Relaxed structures from a DFT study of a Si vacancy near the interface of HfO2/SiO2 on Si0.75Ge0.25(001) strained to Si

They can include metastable forms and reference structures, such as a clean host or a free molecule. Learned potentials proposed many of the starting structures, and made any amorphous part.

A periodic cell (Ge44H8Hf66O260Si199, charge -4), relaxed in HSE06:
577
Lattice="10.8885 10.8885 0 -10.8885 10.8885 0 1.0626 -0.3853 38.1647" pbc="T T T"
O -8.041 13.652 0.103
O 2.835 13.663 0.109
O -2.578 8.14 0.164
Si -1.412 9.271 0.237
Si 4.043 14.752 0.25
O -2.559 19.021 0.151
Si -1.404 20.163 0.218
Si 2 7.066 0.305
Si -6.806 9.42 0.338
Si 4.067 9.396 0.302
Si -6.847 14.758 0.251
Si 2.018 17.973 0.311
Si 1.6 1.751 0.358
Si -3.691 6.995 0.431
Si 1.599 12.634 0.353
Si -3.678 17.881 0.427
Si -1.756 3.573 0.518
Si -3.404 12.692 0.533
Si 7.494 12.691 0.515
Si -1.764 14.458 0.529
Si 0.249 8.143 1.526
Si 0.261 19.037 1.514
Ge 5.589 8.19 1.65
Ge 2.825 10.948 1.571
Si 8.512 10.94 1.648
Ge -8.053 10.975 1.604
Si 5.669 13.662 1.637
Si 3.062 5.514 1.659
Ge -5.295 8.198 1.68
Si -2.384 10.942 1.67
Si -5.219 13.682 1.651
Si 3.058 16.397 1.664
Ge 0.065 2.765 1.784
Ge -2.595 5.394 1.756
Ge 0.061 13.646 1.786
Ge -2.589 16.285 1.769
Ge 1.546 4.226 3.017
Si -1.085 6.793 2.973
Si -9.371 9.535 2.995
Si 1.523 9.522 2.997
Ge -3.877 9.638 3.025
Ge 7.024 9.621 2.984
Si 4.303 12.25 2.961
Si -6.606 12.32 3.003
Ge 1.549 15.097 3.031
Si -1.059 17.683 2.962
Si -6.559 6.806 3.135
Si 4.33 6.815 3.128
Si -1.123 1.295 3.184
Si -3.981 4.094 3.155
Si -1.129 12.189 3.202
Si -3.996 15.008 3.174
Ge -2.465 19.049 4.339
Si -2.549 2.71 4.44
Ge 2.947 2.833 4.44
Si 0.185 5.516 4.447
Si -7.981 8.21 4.392
Ge -2.482 8.164 4.375
Si 2.908 8.203 4.4
Si 5.601 10.902 4.399
Si -5.287 10.972 4.418
Si -2.555 13.622 4.444
Ge 2.928 13.6 4.38
Si -5.247 5.469 4.537
Si 0.253 10.842 4.488
Si -10.62 10.865 4.49
Si 0.183 16.396 4.463
Si 5.646 5.512 4.561
Si 1.589 1.405 5.816
Si -1.16 4.095 5.784
Si -3.852 6.829 5.839
Si 1.568 6.826 5.761
Si 7.031 6.91 5.832
Si -1.153 9.534 5.802
Si 4.351 9.47 5.812
Si 9.745 9.531 5.768
Si -6.614 9.569 5.788
Si 1.597 12.216 5.838
Si 6.975 12.236 5.754
Si -3.944 12.322 5.794
Si -1.181 14.992 5.816
Si 4.256 14.977 5.798
Si 1.559 17.746 5.767
Si 4.188 4.291 5.912
Ge -2.557 10.918 7.137
Ge 8.349 10.872 7.147
Si 0.22 2.764 7.18
Si -2.484 5.466 7.183
Ge 0.192 8.145 7.166
Si -5.239 8.203 7.171
Si 2.986 10.849 7.17
Si -7.929 10.962 7.182
Si 0.201 13.605 7.162
Ge 5.607 13.578 7.153
Ge -5.322 13.709 7.166
Si -2.528 16.399 7.175
Ge 2.897 16.359 7.164
Ge 0.173 19.045 7.179
Si 5.541 7.998 7.278
Ge 2.998 5.825 7.397
Si -1.151 1.373 8.504
Ge -3.898 4.103 8.54
Si 1.571 4.189 8.495
Si -6.578 6.816 8.536
Si 6.964 9.464 8.481
Ge -9.327 9.585 8.543
Si -1.159 12.25 8.533
Si 1.535 14.976 8.547
Si -1.157 6.792 8.598
Ge 1.736 9.361 8.581
Si -3.891 9.548 8.562
Si 4.292 12.206 8.581
Si -6.607 12.309 8.593
Ge -4.06 15.21 8.589
Si -1.181 17.692 8.601
Ge 3.292 7.617 9.775
Si 2.931 2.86 9.889
Si -5.27 5.458 9.932
Ge -7.93 8.179 9.945
Si -2.534 8.178 9.926
Si 8.337 8.197 9.931
Si 0.204 10.801 9.855
Si 5.691 10.833 9.906
Si -5.212 10.94 9.923
Si 11.029 10.911 9.91
Si 2.943 13.645 9.88
Ge 8.343 13.553 9.947
Ge -2.603 13.66 9.91
Si 0.199 16.33 9.938
Si 0.195 5.414 9.954
Si 5.375 5.805 9.954
Si 1.556 1.426 11.104
Si 1.552 12.226 11.091
Si 4.38 9.371 11.166
Si -1.21 4.093 11.271
Si 4.307 4.182 11.341
Si -3.917 6.825 11.26
Si 1.595 6.754 11.3
Si 6.977 6.84 11.292
Si -1.18 9.53 11.321
Si 9.685 9.546 11.333
Si -6.521 9.57 11.271
Si -1.195 14.989 11.264
Si 4.294 14.98 11.33
Si 1.556 17.69 11.31
Si 6.977 12.18 11.371
Si -3.896 12.253 11.38
Ge 2.966 10.866 12.391
Ge 0.163 2.655 12.536
Ge -7.944 11.006 12.484
Ge 0.163 13.502 12.499
Si 0.224 8.15 12.63
Ge -2.579 5.462 12.668
Si 2.947 5.503 12.743
Ge -5.213 8.185 12.725
Si -5.245 13.644 12.735
Si 5.64 13.585 12.725
Ge -2.564 16.351 12.674
Si 2.968 16.407 12.68
Si 0.196 19.064 12.66
Ge 5.711 8.199 12.774
Si -2.553 10.858 12.758
Si 8.331 10.853 12.799
Si -9.253 9.591 13.845
Si 1.645 9.558 13.835
Ge 1.545 14.937 13.838
Ge 1.543 4.046 13.912
Si -1.15 6.836 14.033
Si -6.608 12.228 14.047
Si -1.133 12.188 14.038
Si 4.251 12.152 13.98
Si 9.769 12.198 14.051
Si -3.917 14.99 14.146
Si 6.956 14.968 14.119
Si -1.156 17.732 14.056
Si 4.239 6.902 14.182
Si 4.226 17.793 14.16
Ge -3.851 9.511 14.317
Ge 7.04 9.53 14.375
Si 2.63 2.475 15.238
Si -0.007 5.199 15.214
Si 0.539 11.033 15.248
Si 2.621 13.349 15.171
Si 0.011 16.076 15.191
Si 0.543 0.16 15.286
Si -2.204 2.959 15.285
Si -7.634 8.77 15.316
Si 3.256 8.754 15.328
Si -2.198 13.841 15.296
Si -5.053 5.741 15.415
Si -5.834 10.418 15.352
Si 5.036 10.421 15.374
Si 5.844 5.758 15.457
Si -2.635 7.81 15.602
Si 8.259 7.824 15.628
O 1.542 12.242 15.695
O 1.574 1.338 15.751
O -1.126 4.108 15.771
O -3.825 6.726 15.847
O -1.088 14.97 15.759
O 7.075 6.739 15.891
H 0.737 5.818 16.33
H 0.787 16.666 16.301
O 3.056 14.145 16.521
O 3.068 3.272 16.582
O -2.739 13.082 16.642
O 8.143 13.082 16.622
O 0.293 10.211 16.651
O 0.296 21.106 16.685
O 2.467 8.632 16.794
H -5.593 10.835 16.764
H 5.232 10.904 16.771
O 5.13 16.27 16.841
O 2.485 19.538 16.794
O 5.143 5.4 16.886
O -2.005 8.039 17.109
O -1.967 18.941 17.118
Si 1.267 9.345 17.639
Si 1.286 20.24 17.655
Si 2.598 3.373 18.123
Si -3.028 13.594 18.149
Si 7.863 13.588 18.13
Si 2.585 14.24 18.065
O -4.408 14.433 18.075
O 6.483 14.429 18.06
O 1.076 3.975 18.23
O -0.856 5.897 18.167
O 1.073 14.856 18.203
O -0.826 16.784 18.153
Si 5.326 4.654 18.298
O 0.322 8.237 18.34
Si 5.311 15.522 18.251
Si -1.107 7.485 18.352
Si -1.077 18.37 18.356
O 0.356 19.12 18.358
O -1.653 3.447 18.606
O -1.656 14.344 18.613
O 2.65 12.768 18.69
O 3.821 15.072 18.732
O 3.833 4.209 18.784
Si -0.386 4.472 18.799
O -8.917 10.261 18.805
O 1.936 10.258 18.788
O -8.211 12.789 18.755
Si -0.378 15.357 18.795
O -3.413 12.371 19.11
O 7.478 12.355 19.067
O -4.982 5.569 19.431
O 5.943 5.569 19.479
Si 2.044 11.629 19.642
Si -8.823 11.627 19.674
O -1.863 7.744 19.788
O -1.846 18.612 19.781
O 0.562 1.237 20.039
O 0.54 12.131 20.021
O 6.665 10.048 20.068
O -4.239 10.069 20.133
O -0.192 4.694 20.371
Si -3.359 11.421 20.405
Si 7.537 11.391 20.352
O -0.18 15.573 20.368
O -1.77 11.113 20.605
O 9.132 11.106 20.551
Si -4.536 5.188 20.945
O -7.962 11.438 21.018
O 2.918 11.47 20.975
Si -4.535 16.077 21.005
Si -0.515 0.999 21.194
O -3.098 4.521 21.204
Si -0.501 11.89 21.208
O -3.089 15.411 21.242
O 4.093 8.148 21.337
Si -1.685 7.974 21.391
Hf 5.924 8.816 21.411
Si -1.709 18.853 21.385
Hf -4.902 8.802 21.476
O -4.527 6.657 21.648
O -5.629 15.022 21.606
O 5.255 15.05 21.584
O 3.201 5.719 21.715
O 6.323 6.638 21.742
O 7.071 12.061 21.732
O -0.514 8.907 21.794
O -3.823 12.087 21.791
O 3.25 16.656 21.843
O -0.546 19.808 21.783
O -0.886 2.384 22.018
Hf -1.219 4.426 21.971
O -6.751 8.234 22.002
O -0.868 13.275 22.04
Hf -1.206 15.338 21.98
O -1.593 6.549 22.221
O -3.037 8.549 22.195
O 7.828 8.517 22.167
O -1.574 17.437 22.222
O 2.839 3.124 22.313
Si 3.844 4.378 22.315
Si 3.141 7.245 22.285
O 1.64 7.735 22.26
O 2.807 14.061 22.314
O 1.553 18.594 22.309
Si 3.869 15.252 22.358
O 0.166 11.142 22.48
O 11.013 11.146 22.484
Si 3.016 18.089 22.529
O 5.345 10.2 22.741
O -5.501 10.272 22.744
Hf -7.752 11.916 22.928
Hf 3.14 11.865 22.901
O 0.349 4.766 23.276
Hf 0.788 9.2 23.272
O 0.354 15.676 23.298
Hf 0.683 20.114 23.295
O -8.302 9.955 23.444
O 2.643 9.971 23.439
Hf -3.334 6.635 23.48
Hf -3.314 17.564 23.511
Hf 6.584 11.764 23.634
O 4.855 12.815 23.646
Hf -4.317 11.747 23.689
O -6.009 12.826 23.74
O 1.567 1.794 23.856
O 3.665 7.272 23.873
O 1.593 12.69 23.867
O 3.786 4.623 23.969
O -4.451 5.022 23.992
O 3.838 15.471 24.017
O -4.45 15.933 23.976
Hf -0.477 1.523 24.099
O -2.07 4.857 24.076
Hf -0.445 12.422 24.091
O 8.396 12.897 24.128
O -2.06 15.752 24.114
O -5.023 7.626 24.184
O -2.496 12.881 24.161
O 3.352 18.112 24.199
Hf 1.827 3.81 24.298
Hf -6.46 9.212 24.309
Hf 1.821 14.706 24.301
O 6.013 7.678 24.387
Hf 4.63 9.295 24.563
Hf -0.495 6.012 24.835
O 0.561 7.796 24.785
O 0.578 18.718 24.821
O -2.177 7.423 24.934
O -0.222 10.63 24.911
O 10.633 10.605 24.895
Hf -0.473 16.912 24.888
O -2.099 18.328 24.939
O -4.65 10.153 25.047
O 6.499 10.22 24.958
Hf 4.993 5.959 25.09
O -7.171 11.203 25.232
O 3.772 11.239 25.245
Hf -3.423 14.52 25.168
Hf 7.455 14.495 25.174
Hf 5.016 16.826 25.158
O 0.094 3.038 25.396
O 0.112 13.932 25.405
O 1.335 5.434 25.566
O 6.501 12.657 25.602
O 1.385 16.381 25.578
O -4.326 12.564 25.691
Hf 4.482 13.121 25.799
Hf -6.365 13.081 25.878
O 2.692 3.001 26.022
O 3.364 8.666 26.022
O 2.668 13.943 26.044
O -5.346 14.895 26.057
O 5.556 14.953 26.135
O -7.2 8.77 26.194
Hf 2.13 18.203 26.182
Hf 1.982 7.249 26.278
O 6.716 6.216 26.475
O -4.205 6.319 26.489
O 3.689 6.058 26.638
O 8.575 9.728 26.706
O -2.227 9.757 26.686
O 3.739 16.932 26.684
O -1.05 6.033 26.752
O -1.069 16.86 26.771
Hf -2.562 7.578 26.947
Hf 8.306 7.609 26.933
Hf 10.43 10.391 26.943
Hf -4 10.647 26.893
Hf 6.547 10.585 26.936
O 1.45 0.777 27.034
Hf -0.291 10.466 26.953
O 1.255 20.011 27.043
O -2.919 3.77 27.058
O 1.183 9.056 27.134
Hf 3.162 10.37 27.083
Hf -7.896 10.474 27.077
O 1.544 11.642 27.064
O -2.92 14.611 27.068
O 9.92 12.333 27.192
O -0.922 12.363 27.23
Hf 0.905 2.695 27.294
Hf 0.966 13.568 27.306
O -6.225 11.804 27.524
O 4.689 12.01 27.514
O -4.363 8.858 27.734
O 6.647 8.682 27.767
Hf -4.395 4.955 28.042
Hf -4.369 15.813 28.038
O 1.904 17.772 28.233
O -0.905 18.808 28.179
O 1.834 6.798 28.287
O -0.971 7.891 28.276
O -3.625 12.019 28.342
O 7.22 12.032 28.317
O -0.526 3.893 28.353
O -0.495 14.791 28.378
O 2.234 3.739 28.472
Hf -2.005 13.396 28.546
Hf 8.818 13.35 28.504
O 2.244 14.656 28.499
Hf 3.375 5.418 28.628
O -5.988 14.563 28.604
O -2.858 6.149 28.695
O 4.884 14.684 28.702
Hf 3.378 16.355 28.67
O -2.85 17.016 28.723
Hf -0.925 5.837 28.927
Hf -0.917 16.742 28.885
O 5.192 6.374 28.988
O -5.687 6.456 29.003
O -8.117 9.709 29.04
O 10.598 10.32 29.038
O 2.753 9.646 29.064
O -0.303 10.324 29.06
Hf 0.821 19.401 29.133
Hf 0.776 8.505 29.185
Hf -5.3 12.762 29.348
Hf 5.571 12.827 29.289
O 0.899 1.857 29.549
Hf 5.783 8.3 29.522
O 7.276 14.362 29.549
Hf -5.122 8.368 29.551
O 0.915 12.746 29.554
O -3.606 14.33 29.575
O 5.385 10.428 29.68
O -5.495 10.504 29.832
O -7.166 12.398 30.072
O 3.75 12.383 30.083
O 0.147 6.916 30.336
O 0.159 17.834 30.289
Hf 2.338 2.954 30.366
O 9.229 12.748 30.41
O -1.639 12.751 30.443
Hf 2.357 13.84 30.372
O 2.896 5.083 30.523
O -3.518 8.216 30.551
O 7.363 8.177 30.568
O 2.87 16.003 30.552
Hf 3.635 10.343 30.658
Hf -7.299 10.373 30.691
Hf 10.863 11.368 30.734
Hf -0.013 11.372 30.76
O -1.355 4.633 30.937
O -1.354 15.51 30.941
O -6.475 8.498 31.071
O 4.452 8.486 31.084
O 0.853 9.355 31.086
O 0.901 20.249 31.051
O -5.051 13.386 31.411
O 5.85 13.397 31.402
Hf 7.904 14.118 31.531
Hf -2.976 14.122 31.553
O 1.94 0.844 31.775
O 1.057 3.693 31.83
O 1.949 11.725 31.766
O 1.065 14.561 31.842
Si -3.187 8.414 32.115
Si 7.703 8.406 32.12
Si -0.308 15.363 32.146
O 3.496 3.382 32.238
Si -0.315 4.486 32.152
O 3.509 14.275 32.234
O -3.81 4.925 32.251
Hf 0.254 7.85 32.326
O -3.813 15.812 32.256
Hf 0.266 18.745 32.293
O 2.396 7.209 32.416
O -1.735 7.849 32.396
O 9.866 10.989 32.447
O 2.394 18.098 32.427
O -1.721 18.751 32.388
O -3.431 9.959 32.495
O 7.45 9.956 32.483
O -1.019 11.004 32.472
Hf 2.508 5.184 32.609
Hf 2.507 16.069 32.62
Si -6.068 13.486 32.681
Si 4.835 13.489 32.673
O 0.342 5.799 32.811
O -3.093 12.602 32.813
O 7.806 12.602 32.799
O 0.348 16.688 32.782
O -4.391 7.594 32.931
O -7.681 9.84 32.877
O 3.23 9.837 32.86
O 6.511 7.592 32.962
O 4.738 5.948 33.109
Hf 4.061 7.949 33.116
Hf -6.834 7.951 33.118
Si -2.49 11.145 33.105
Si 8.397 11.141 33.087
Si 2.756 11.358 33.144
O -6.644 12.008 33.06
O 4.261 12.012 33.055
O 4.733 16.839 33.108
Si -8.152 11.362 33.161
O -1.104 3.572 33.267
Si -4.509 5.939 33.256
Si 6.384 5.937 33.267
O -1.101 14.456 33.267
O -5.469 14.198 34.023
O 5.427 14.201 34.02
O 0.294 8.712 34.121
O 0.306 19.587 34.101
O 1.915 0.785 34.479
O 1.936 11.665 34.467
O 2.446 5.202 34.574
O 2.449 16.093 34.588
O -3.701 5.844 34.672
O -2.644 10.953 34.727
O 8.249 10.953 34.712
O -3.693 16.713 34.679
Si -0.905 3.425 34.919
Si -0.897 14.305 34.918
O 3.419 7.61 34.98
O 3.427 18.505 34.983
O 0.621 2.879 35.27
O 0.627 13.754 35.263
O -1.624 7.451 35.43
O 8.8 13.373 35.448
O -1.616 18.332 35.418
O 3.482 2.53 35.51
O -1.273 4.895 35.466
Si -0.129 8.126 35.55
O -2.086 13.373 35.454
O 3.487 13.415 35.507
Si 5.109 13.677 35.544
O -1.252 15.779 35.461
Si -0.122 19.012 35.533
Si 1.955 1.947 35.616
Si -2.41 6.055 35.643
Si 2.448 6.447 35.6
Si 1.963 12.824 35.606
Si -5.784 13.68 35.551
Si -2.395 16.933 35.641
Si 2.457 17.342 35.606
Si -3.089 12.124 35.743
Si 7.802 12.12 35.73
O -4.697 12.458 35.683
O 6.194 12.453 35.674
O 0.941 6.969 35.894
O 0.95 17.863 35.9
O -0.075 9.192 36.804
O -5.453 14.667 36.807
O 5.438 14.66 36.806
O -0.074 20.084 36.784
O 1.875 1.238 37.067
O 2.852 5.873 37.07
O -3.041 6.002 37.136
O 1.877 12.122 37.061
O 2.876 16.782 37.076
O -3.016 16.872 37.136
O 8.106 11.656 37.236
H -5.089 9.614 37.3
H 5.769 9.589 37.255
O -2.788 11.663 37.25
H -0.205 3.63 37.365
H -0.214 14.503 37.371
O -6.848 7.937 38.011
O 4.014 7.918 37.99
